Relaxed structures from a DFT study of the reaction Si2Cl6(g) → Si2Cl5* + Cl* (dissociative adsorption) at the two atoms of one dimer (bare Si and bare Si) on otherwise H-covered Si(001)-2×1

They can include metastable forms, forms that only their symmetry keeps from distorting, and reference structures, such as a clean host or a free molecule. Many lattices were held, and may come from another functional. Learned potentials proposed many of the starting structures, and made any amorphous part.

A slab (6 Cl, 46 H and 114 Si atoms), relaxed in r2SCAN+rVV10 with the first 64 atoms held:
166
Lattice="15.3748 0 0 0 15.3748 0 0 0 30" pbc="T T F"
H 1.922 0.789 6
H 5.766 0.789 6
H 9.609 0.789 6
H 13.453 0.789 6
H 1.922 3.055 6
H 5.766 3.055 6
H 9.609 3.055 6
H 13.453 3.055 6
H 1.922 4.633 6
H 5.766 4.633 6
H 9.609 4.633 6
H 13.453 4.633 6
H 1.922 6.899 6
H 5.766 6.899 6
H 9.609 6.899 6
H 13.453 6.899 6
H 1.922 8.476 6
H 5.766 8.476 6
H 9.609 8.476 6
H 13.453 8.476 6
H 1.922 10.742 6
H 5.766 10.742 6
H 9.609 10.742 6
H 13.453 10.742 6
H 1.922 12.32 6
H 5.766 12.32 6
H 9.609 12.32 6
H 13.453 12.32 6
H 1.922 14.586 6
H 5.766 14.586 6
H 9.609 14.586 6
H 13.453 14.586 6
Si 1.922 1.922 6.968
Si 5.766 1.922 6.968
Si 9.609 1.922 6.968
Si 13.453 1.922 6.968
Si 1.922 5.766 6.968
Si 5.766 5.766 6.968
Si 9.609 5.766 6.968
Si 13.453 5.766 6.968
Si 1.922 9.609 6.968
Si 5.766 9.609 6.968
Si 9.609 9.609 6.968
Si 13.453 9.609 6.968
Si 1.922 13.453 6.968
Si 5.766 13.453 6.968
Si 9.609 13.453 6.968
Si 13.453 13.453 6.968
Si 0 1.922 8.327
Si 3.844 1.922 8.327
Si 7.687 1.922 8.327
Si 11.531 1.922 8.327
Si 0 5.766 8.327
Si 3.844 5.766 8.327
Si 7.687 5.766 8.327
Si 11.531 5.766 8.327
Si 0 9.609 8.327
Si 3.844 9.609 8.327
Si 7.687 9.609 8.327
Si 11.531 9.609 8.327
Si 0 13.453 8.327
Si 3.844 13.453 8.327
Si 7.687 13.453 8.327
Si 11.531 13.453 8.327
Si 3.874 0 9.679
Si 7.653 0 9.68
Si 11.566 -0.001 9.678
Si 15.341 0 9.683
Si 3.88 3.846 9.684
Si 7.653 3.845 9.682
Si 11.569 3.842 9.676
Si 15.346 3.844 9.682
Si 3.879 7.687 9.685
Si 7.648 7.687 9.688
Si 11.552 7.687 9.689
Si 15.342 7.687 9.684
Si 3.88 11.529 9.684
Si 7.653 11.53 9.682
Si 11.569 11.532 9.676
Si 15.346 11.531 9.682
Si 9.612 -0.002 10.945
Si 9.617 3.836 10.94
Si 9.617 11.538 10.94
Si 1.921 0 10.953
Si 1.925 3.844 10.954
Si 1.922 7.687 10.956
Si 9.598 7.687 10.972
Si 1.925 11.53 10.955
Si 5.76 0 11.115
Si 13.451 -0.001 11.121
Si 13.455 3.839 11.117
Si 5.767 3.851 11.131
Si 5.762 7.687 11.137
Si 13.446 7.687 11.119
Si 5.768 11.523 11.131
Si 13.454 11.535 11.118
Si 1.922 1.922 12.267
Si 9.611 1.918 12.254
Si 9.572 5.75 12.275
Si 1.923 5.765 12.271
Si 1.924 9.609 12.272
Si 9.573 9.625 12.273
Si 1.921 13.452 12.267
Si 9.61 13.454 12.256
Si 5.76 1.919 12.515
Si 13.452 1.921 12.523
Si 5.772 5.768 12.548
Si 13.459 5.763 12.515
Si 5.772 9.605 12.547
Si 13.459 9.611 12.516
Si 5.76 13.454 12.516
Si 13.451 13.452 12.524
Si 7.796 1.917 13.735
Si 7.794 13.456 13.739
Si 0.109 1.92 13.758
Si 3.732 1.921 13.761
Si 11.417 1.918 13.755
Si 11.432 5.713 13.759
Si 0.108 5.763 13.761
Si 3.731 5.767 13.771
Si 7.796 5.799 13.81
Si 0.109 9.611 13.761
Si 3.732 9.606 13.773
Si 7.797 9.573 13.806
Si 11.431 9.66 13.76
Si 0.108 13.453 13.759
Si 3.732 13.452 13.761
Si 11.416 13.454 13.757
Si 10.477 7.686 14.533
Si 0.715 -0.001 14.977
Si 3.123 0 14.978
Si 8.397 0 14.963
Si 10.803 0 14.974
Si 0.713 3.84 14.978
Si 3.12 3.841 14.981
Si 8.376 3.828 14.972
Si 10.778 3.817 14.991
Si 0.706 7.687 14.978
Si 3.111 7.686 14.989
Si 0.714 11.533 14.979
Si 3.122 11.532 14.982
Si 8.372 11.541 14.974
Si 10.775 11.554 14.994
Si 8.266 7.689 15.175
H 0.179 0 16.37
H 3.655 0 16.373
H 7.857 0.002 16.354
H 11.337 0.001 16.368
H 7.863 3.737 16.365
H 0.176 3.84 16.371
H 3.645 3.832 16.378
H 11.331 3.832 16.376
H 0.165 7.686 16.369
H 3.622 7.684 16.389
H 0.176 11.533 16.372
H 3.647 11.542 16.38
H 11.329 11.538 16.379
H 7.853 11.619 16.368
Cl 5.946 5.753 17.496
Cl 5.914 9.546 17.524
Cl 9.218 5.733 18.305
Cl 9.181 9.618 18.339
Si 7.374 6.475 18.758
Si 7.354 8.83 18.776
Cl 6.906 5.818 20.63
Cl 6.875 9.438 20.66

A slab (6 Cl, 46 H and 114 Si atoms), relaxed in r2SCAN+rVV10 with the first 64 atoms held:
166
Lattice="15.3748 0 0 0 15.3748 0 0 0 30" pbc="T T F"
H 1.922 0.789 6
H 5.766 0.789 6
H 9.609 0.789 6
H 13.453 0.789 6
H 1.922 3.055 6
H 5.766 3.055 6
H 9.609 3.055 6
H 13.453 3.055 6
H 1.922 4.633 6
H 5.766 4.633 6
H 9.609 4.633 6
H 13.453 4.633 6
H 1.922 6.899 6
H 5.766 6.899 6
H 9.609 6.899 6
H 13.453 6.899 6
H 1.922 8.476 6
H 5.766 8.476 6
H 9.609 8.476 6
H 13.453 8.476 6
H 1.922 10.742 6
H 5.766 10.742 6
H 9.609 10.742 6
H 13.453 10.742 6
H 1.922 12.32 6
H 5.766 12.32 6
H 9.609 12.32 6
H 13.453 12.32 6
H 1.922 14.586 6
H 5.766 14.586 6
H 9.609 14.586 6
H 13.453 14.586 6
Si 1.922 1.922 6.968
Si 5.766 1.922 6.968
Si 9.609 1.922 6.968
Si 13.453 1.922 6.968
Si 1.922 5.766 6.968
Si 5.766 5.766 6.968
Si 9.609 5.766 6.968
Si 13.453 5.766 6.968
Si 1.922 9.609 6.968
Si 5.766 9.609 6.968
Si 9.609 9.609 6.968
Si 13.453 9.609 6.968
Si 1.922 13.453 6.968
Si 5.766 13.453 6.968
Si 9.609 13.453 6.968
Si 13.453 13.453 6.968
Si 0 1.922 8.327
Si 3.844 1.922 8.327
Si 7.687 1.922 8.327
Si 11.531 1.922 8.327
Si 0 5.766 8.327
Si 3.844 5.766 8.327
Si 7.687 5.766 8.327
Si 11.531 5.766 8.327
Si 0 9.609 8.327
Si 3.844 9.609 8.327
Si 7.687 9.609 8.327
Si 11.531 9.609 8.327
Si 0 13.453 8.327
Si 3.844 13.453 8.327
Si 7.687 13.453 8.327
Si 11.531 13.453 8.327
Si 3.875 0 9.68
Si 7.654 0 9.681
Si 11.568 0 9.678
Si 15.343 -0.001 9.681
Si 3.877 3.846 9.685
Si 7.649 3.845 9.683
Si 11.559 3.846 9.683
Si 15.343 3.842 9.678
Si 3.877 7.687 9.686
Si 7.649 7.688 9.684
Si 11.561 7.686 9.683
Si 15.344 7.688 9.682
Si 3.879 11.53 9.684
Si 7.654 11.53 9.685
Si 11.568 11.532 9.678
Si 15.347 11.531 9.681
Si 9.614 0.002 10.945
Si 9.614 11.535 10.949
Si 1.92 3.841 10.953
Si 9.601 3.849 10.957
Si 1.923 7.685 10.959
Si 9.604 7.689 10.955
Si 1.926 11.525 10.957
Si 1.922 15.37 10.953
Si 5.763 0 11.119
Si 13.454 -0.001 11.119
Si 5.765 3.85 11.132
Si 13.453 3.836 11.112
Si 5.764 7.688 11.134
Si 13.452 7.689 11.117
Si 5.765 11.526 11.13
Si 13.457 11.536 11.114
Si 1.919 1.917 12.265
Si 9.612 1.92 12.26
Si 1.915 5.76 12.269
Si 9.584 5.773 12.278
Si 1.93 9.605 12.277
Si 9.617 9.614 12.264
Si 1.924 13.449 12.268
Si 9.617 13.458 12.259
Si 5.761 1.921 12.521
Si 13.452 1.919 12.518
Si 5.757 5.771 12.547
Si 13.455 5.758 12.502
Si 5.761 9.604 12.544
Si 13.464 9.616 12.51
Si 5.762 13.453 12.521
Si 13.455 13.453 12.52
Si 7.799 1.918 13.744
Si 11.425 5.743 13.728
Si 11.439 9.631 13.747
Si 7.801 13.462 13.742
Si 0.106 1.916 13.755
Si 3.729 1.916 13.76
Si 11.422 1.922 13.756
Si 0.096 5.758 13.755
Si 3.718 5.76 13.774
Si 7.784 5.767 13.808
Si 0.108 9.609 13.757
Si 3.731 9.596 13.791
Si 7.811 9.628 13.76
Si 0.11 13.449 13.758
Si 3.733 13.447 13.764
Si 11.425 13.454 13.757
Si 10.878 7.679 14.93
Si 8.405 0.002 14.971
Si 10.812 0.001 14.976
Si 0.702 3.837 14.974
Si 3.108 3.832 14.979
Si 8.412 3.822 14.982
Si 10.816 3.842 14.978
Si 0.685 7.68 14.972
Si 3.086 7.671 14.993
Si 8.456 7.712 14.987
Si 0.712 11.529 14.98
Si 3.119 11.53 14.989
Si 10.816 11.539 14.985
Si 8.411 11.556 14.975
Si 0.713 15.371 14.976
Si 3.121 15.37 14.979
H 3.654 0 16.373
H 7.865 0 16.362
H 11.346 0.003 16.369
H 0.167 3.836 16.367
H 3.622 3.814 16.378
H 7.884 3.762 16.37
H 11.361 3.855 16.367
H 3.562 7.634 16.402
H 0.149 7.681 16.364
H 0.172 11.53 16.371
H 3.644 11.545 16.386
H 11.359 11.537 16.374
H 7.864 11.596 16.358
H 0.177 15.371 16.369
Cl 11.777 7.598 16.803
Cl 5.909 9.193 17.036
Si 7.695 8.163 17.159
Cl 5.755 5.259 17.829
Cl 9.037 9.375 18.138
Si 7.277 6.383 18.602
Cl 8.963 5.245 18.761
Cl 6.737 7.028 20.454

A slab (6 Cl, 46 H and 114 Si atoms), relaxed in r2SCAN+rVV10 with the first 64 atoms held:
166
Lattice="15.3748 0 0 0 15.3748 0 0 0 30" pbc="T T F"
H 1.922 0.789 6
H 5.766 0.789 6
H 9.609 0.789 6
H 13.453 0.789 6
H 1.922 3.055 6
H 5.766 3.055 6
H 9.609 3.055 6
H 13.453 3.055 6
H 1.922 4.633 6
H 5.766 4.633 6
H 9.609 4.633 6
H 13.453 4.633 6
H 1.922 6.899 6
H 5.766 6.899 6
H 9.609 6.899 6
H 13.453 6.899 6
H 1.922 8.476 6
H 5.766 8.476 6
H 9.609 8.476 6
H 13.453 8.476 6
H 1.922 10.742 6
H 5.766 10.742 6
H 9.609 10.742 6
H 13.453 10.742 6
H 1.922 12.32 6
H 5.766 12.32 6
H 9.609 12.32 6
H 13.453 12.32 6
H 1.922 14.586 6
H 5.766 14.586 6
H 9.609 14.586 6
H 13.453 14.586 6
Si 1.922 1.922 6.968
Si 5.766 1.922 6.968
Si 9.609 1.922 6.968
Si 13.453 1.922 6.968
Si 1.922 5.766 6.968
Si 5.766 5.766 6.968
Si 9.609 5.766 6.968
Si 13.453 5.766 6.968
Si 1.922 9.609 6.968
Si 5.766 9.609 6.968
Si 9.609 9.609 6.968
Si 13.453 9.609 6.968
Si 1.922 13.453 6.968
Si 5.766 13.453 6.968
Si 9.609 13.453 6.968
Si 13.453 13.453 6.968
Si 0 1.922 8.327
Si 3.844 1.922 8.327
Si 7.687 1.922 8.327
Si 11.531 1.922 8.327
Si 0 5.766 8.327
Si 3.844 5.766 8.327
Si 7.687 5.766 8.327
Si 11.531 5.766 8.327
Si 0 9.609 8.327
Si 3.844 9.609 8.327
Si 7.687 9.609 8.327
Si 11.531 9.609 8.327
Si 0 13.453 8.327
Si 3.844 13.453 8.327
Si 7.687 13.453 8.327
Si 11.531 13.453 8.327
Si 3.874 0 9.678
Si 7.654 0 9.68
Si 11.567 0 9.678
Si 15.342 0 9.682
Si 3.881 3.846 9.684
Si 7.654 3.844 9.682
Si 11.569 3.842 9.676
Si 15.346 3.844 9.682
Si 3.879 7.687 9.686
Si 7.649 7.687 9.688
Si 11.552 7.687 9.689
Si 15.342 7.687 9.684
Si 3.881 11.529 9.684
Si 7.653 11.53 9.682
Si 11.569 11.532 9.676
Si 15.346 11.531 9.682
Si 9.613 0 10.944
Si 9.617 3.839 10.941
Si 9.616 11.537 10.941
Si 1.921 0 10.953
Si 1.925 3.845 10.954
Si 1.923 7.687 10.957
Si 9.598 7.688 10.973
Si 1.925 11.53 10.954
Si 5.76 0 11.115
Si 13.451 0 11.121
Si 13.454 3.84 11.117
Si 5.768 3.852 11.131
Si 5.763 7.688 11.137
Si 13.446 7.687 11.119
Si 5.768 11.523 11.131
Si 13.455 11.535 11.117
Si 1.92 1.922 12.266
Si 9.612 1.92 12.254
Si 1.924 5.765 12.272
Si 9.574 5.751 12.276
Si 1.924 9.61 12.272
Si 9.573 9.624 12.276
Si 1.92 13.453 12.267
Si 9.611 13.456 12.254
Si 5.76 1.92 12.514
Si 13.451 1.922 12.523
Si 5.774 5.768 12.547
Si 13.459 5.763 12.515
Si 5.773 9.606 12.548
Si 13.459 9.611 12.515
Si 5.76 13.455 12.514
Si 13.451 13.453 12.523
Si 7.795 1.918 13.735
Si 7.795 13.458 13.735
Si 0.108 1.921 13.759
Si 3.732 1.922 13.759
Si 11.416 1.92 13.756
Si 11.432 5.715 13.761
Si 0.108 5.763 13.762
Si 3.733 5.768 13.771
Si 7.797 5.803 13.81
Si 0.108 9.611 13.761
Si 3.733 9.607 13.772
Si 7.797 9.572 13.81
Si 11.431 9.66 13.76
Si 0.107 13.454 13.759
Si 3.732 13.453 13.76
Si 11.416 13.455 13.756
Si 10.477 7.688 14.536
Si 0.716 0 14.977
Si 3.123 0 14.977
Si 8.396 0 14.962
Si 10.803 0 14.974
Si 0.714 3.841 14.979
Si 3.121 3.841 14.981
Si 8.373 3.83 14.972
Si 10.776 3.82 14.992
Si 0.707 7.687 14.977
Si 3.111 7.687 14.987
Si 0.714 11.534 14.978
Si 3.121 11.534 14.981
Si 8.372 11.546 14.972
Si 10.775 11.555 14.992
Si 8.265 7.688 15.182
H 0.18 0 16.37
H 3.656 0.001 16.371
H 7.856 -0.001 16.353
H 11.336 0 16.368
H 7.856 3.739 16.365
H 0.177 3.841 16.372
H 3.645 3.83 16.378
H 11.33 3.836 16.378
H 0.167 7.687 16.369
H 3.618 7.688 16.388
H 0.178 11.533 16.371
H 3.645 11.546 16.378
H 11.329 11.54 16.377
H 7.855 11.638 16.363
Cl 5.918 5.787 17.452
Cl 5.915 9.601 17.453
Cl 9.185 5.752 18.28
Cl 9.182 9.637 18.28
Si 7.347 6.518 18.708
Si 7.344 8.871 18.709
Cl 6.864 5.892 20.588
Cl 6.863 9.499 20.588

A slab (6 Cl, 46 H and 114 Si atoms), relaxed in r2SCAN+rVV10 with the first 64 atoms held:
166
Lattice="15.3748 0 0 0 15.3748 0 0 0 30" pbc="T T F"
H 1.922 0.789 6
H 5.766 0.789 6
H 9.609 0.789 6
H 13.453 0.789 6
H 1.922 3.055 6
H 5.766 3.055 6
H 9.609 3.055 6
H 13.453 3.055 6
H 1.922 4.633 6
H 5.766 4.633 6
H 9.609 4.633 6
H 13.453 4.633 6
H 1.922 6.899 6
H 5.766 6.899 6
H 9.609 6.899 6
H 13.453 6.899 6
H 1.922 8.476 6
H 5.766 8.476 6
H 9.609 8.476 6
H 13.453 8.476 6
H 1.922 10.742 6
H 5.766 10.742 6
H 9.609 10.742 6
H 13.453 10.742 6
H 1.922 12.32 6
H 5.766 12.32 6
H 9.609 12.32 6
H 13.453 12.32 6
H 1.922 14.586 6
H 5.766 14.586 6
H 9.609 14.586 6
H 13.453 14.586 6
Si 1.922 1.922 6.968
Si 5.766 1.922 6.968
Si 9.609 1.922 6.968
Si 13.453 1.922 6.968
Si 1.922 5.766 6.968
Si 5.766 5.766 6.968
Si 9.609 5.766 6.968
Si 13.453 5.766 6.968
Si 1.922 9.609 6.968
Si 5.766 9.609 6.968
Si 9.609 9.609 6.968
Si 13.453 9.609 6.968
Si 1.922 13.453 6.968
Si 5.766 13.453 6.968
Si 9.609 13.453 6.968
Si 13.453 13.453 6.968
Si 0 1.922 8.327
Si 3.844 1.922 8.327
Si 7.687 1.922 8.327
Si 11.531 1.922 8.327
Si 0 5.766 8.327
Si 3.844 5.766 8.327
Si 7.687 5.766 8.327
Si 11.531 5.766 8.327
Si 0 9.609 8.327
Si 3.844 9.609 8.327
Si 7.687 9.609 8.327
Si 11.531 9.609 8.327
Si 0 13.453 8.327
Si 3.844 13.453 8.327
Si 7.687 13.453 8.327
Si 11.531 13.453 8.327
Si 3.874 0 9.681
Si 7.653 0 9.682
Si 11.562 0 9.682
Si 15.34 0 9.683
Si 3.882 3.845 9.685
Si 7.652 3.844 9.681
Si 11.569 3.84 9.674
Si 15.346 3.843 9.68
Si 3.879 7.687 9.685
Si 7.65 7.688 9.688
Si 11.553 7.687 9.688
Si 15.343 7.688 9.683
Si 3.882 11.529 9.685
Si 7.652 11.531 9.681
Si 11.569 11.534 9.674
Si 15.347 11.532 9.681
Si 9.615 3.832 10.937
Si 9.616 11.542 10.937
Si 1.92 0 10.954
Si 9.607 0 10.954
Si 1.924 3.843 10.953
Si 1.923 7.688 10.957
Si 9.6 7.688 10.972
Si 1.925 11.531 10.954
Si 5.762 0 11.12
Si 13.449 0 11.122
Si 13.454 3.836 11.114
Si 5.769 3.851 11.133
Si 5.763 7.688 11.136
Si 13.447 7.687 11.117
Si 5.769 11.523 11.135
Si 13.455 11.538 11.114
Si 1.918 1.922 12.268
Si 9.604 1.922 12.263
Si 9.578 5.745 12.267
Si 1.923 5.763 12.268
Si 1.926 9.611 12.271
Si 9.579 9.63 12.268
Si 1.919 13.453 12.267
Si 9.605 13.453 12.263
Si 5.761 1.921 12.521
Si 13.449 1.922 12.525
Si 5.774 5.77 12.547
Si 13.459 5.759 12.508
Si 13.46 9.615 12.509
Si 5.761 13.453 12.522
Si 13.449 13.453 12.524
Si 5.774 9.604 12.55
Si 0.106 1.922 13.761
Si 3.73 1.922 13.761
Si 7.791 1.923 13.755
Si 11.414 1.92 13.759
Si 11.435 5.707 13.75
Si 0.106 5.76 13.755
Si 3.731 5.765 13.768
Si 7.804 5.801 13.802
Si 0.106 9.615 13.756
Si 3.732 9.608 13.775
Si 7.806 9.574 13.803
Si 11.435 9.668 13.751
Si 0.106 13.454 13.759
Si 3.729 13.453 13.761
Si 7.793 13.451 13.755
Si 11.415 13.455 13.758
Si 10.495 7.687 14.515
Si 0.713 0 14.978
Si 3.12 0 14.979
Si 8.396 0 14.971
Si 10.803 0 14.976
Si 0.713 3.843 14.98
Si 3.12 3.842 14.982
Si 8.376 3.843 14.984
Si 10.78 3.821 14.995
Si 0.694 7.686 14.967
Si 3.093 7.684 14.973
Si 0.711 11.534 14.979
Si 3.118 11.534 14.984
Si 8.378 11.532 14.985
Si 10.782 11.554 14.995
Si 8.301 7.687 15.153
H 0.178 -0.001 16.372
H 3.653 0.001 16.373
H 7.863 -0.001 16.365
H 11.339 0 16.369
H 0.177 3.848 16.373
H 3.647 3.833 16.379
H 7.865 3.807 16.386
H 11.335 3.843 16.379
H 0.161 7.685 16.362
H 3.57 7.675 16.379
H 0.172 11.532 16.371
H 11.337 11.534 16.379
H 3.641 11.551 16.381
H 7.868 11.567 16.387
Cl 5.764 9.388 17.425
Cl 5.815 6.031 17.537
Si 5.988 7.751 18.613
Cl 2.49 7.688 19.315
Cl 7.803 7.811 19.522
Si 4.308 7.779 20.224
Cl 4.443 9.497 21.303
Cl 4.532 6.176 21.454
